Relaxed structures: Cs3VO2S2

In Cs3VO2S2, every V atom was replaced by P, As, Nb or Ta. Each began in the structure of Cs3VO2S2, and the atoms and the lattice relaxed within its symmetry.

Cs3VO2S2 (Imm2), relaxed in r2SCAN (VASP):
{"group": "Imm2", "cell": {"a": 6.78, "b": 10.536, "c": 7.155}, "sites": [["Cs", "2a", 0, 0, 0.0352], ["Cs", "4d", 0, 0.2391, 0.4946], ["O", "4c", 0.2014, 0.5, 0.2543], ["S", "4d", 0, 0.3266, 0.9458], ["V", "2b", 0, 0.5, 0.119]]}

Cs3PO2S2 (Imm2), unstable to distortion according to a learned potential, relaxed in r2SCAN (VASP):
{"group": "Imm2", "cell": {"a": 6.767, "b": 10.29, "c": 6.99}, "sites": [["Cs", "2a", 0, 0, 0.0208], ["Cs", "4d", 0, 0.2426, 0.4907], ["O", "4c", 0.1876, 0.5, 0.2506], ["P", "2b", 0, 0.5, 0.1292], ["S", "4d", 0, 0.3372, 0.9555]]}

Cs3AsO2S2 (Imm2), unstable to distortion according to a learned potential, relaxed in r2SCAN (VASP):
{"group": "Imm2", "cell": {"a": 6.885, "b": 10.489, "c": 7.122}, "sites": [["As", "2b", 0, 0.5, 0.1237], ["Cs", "2a", 0, 0, 0.0234], ["Cs", "4d", 0, 0.248, 0.4861], ["O", "4c", 0.2006, 0.5, 0.2626], ["S", "4d", 0, 0.3294, 0.9497]]}

Cs3NbO2S2 (Imm2), relaxed in PBEsol (GPAW):
{"group": "Imm2", "cell": {"a": 6.612, "b": 10.851, "c": 7.844}, "sites": [["Cs", "2a", 0, 0, 0.0094], ["Cs", "4d", 0, 0.2028, 0.551], ["Nb", "2b", 0, 0.5, 0.1013], ["O", "4c", 0.2248, 0.5, 0.2287], ["S", "4d", 0, 0.3211, 0.9369]]}

Cs3NbO2S2 (Imm2), relaxed in r2SCAN (VASP):
{"group": "Imm2", "cell": {"a": 6.773, "b": 10.885, "c": 7.647}, "sites": [["Cs", "2a", 0, 0, 0.0226], ["Cs", "4d", 0, 0.2078, 0.5323], ["Nb", "2b", 0, 0.5, 0.1068], ["O", "4c", 0.2211, 0.5, 0.2386], ["S", "4d", 0, 0.3217, 0.9362]]}

Cs3TaO2S2 (Imm2), relaxed in r2SCAN (VASP):
{"group": "Imm2", "cell": {"a": 6.778, "b": 10.897, "c": 7.678}, "sites": [["Cs", "2a", 0, 0, 0.02], ["Cs", "4d", 0, 0.2063, 0.535], ["O", "4c", 0.2223, 0.5, 0.2378], ["S", "4d", 0, 0.3224, 0.9366], ["Ta", "2b", 0, 0.5, 0.105]]}

Cs3NbO2S2 (Imm2), held on the lattice of Cs3VO2S2, relaxed in PBEsol (GPAW):
{"group": "Imm2", "cell": {"a": 6.536, "b": 10.475, "c": 7.429}, "sites": [["Cs", "2a", 0, 0, 0.037], ["Cs", "4d", 0, 0.2151, 0.5226], ["Nb", "2b", 0, 0.5, 0.1088], ["O", "4c", 0.2255, 0.5, 0.2446], ["S", "4d", 0, 0.3174, 0.9317]]}

Cs3NbO2S2 (Imm2), held on the lattice of Cs3VO2S2, relaxed in r2SCAN (VASP):
{"group": "Imm2", "cell": {"a": 6.78, "b": 10.535, "c": 7.156}, "sites": [["Cs", "2a", 0, 0, 0.0501], ["Cs", "4d", 0, 0.2362, 0.492], ["Nb", "2b", 0, 0.5, 0.1153], ["O", "4c", 0.2151, 0.5, 0.2626], ["S", "4d", 0, 0.3161, 0.9346]]}
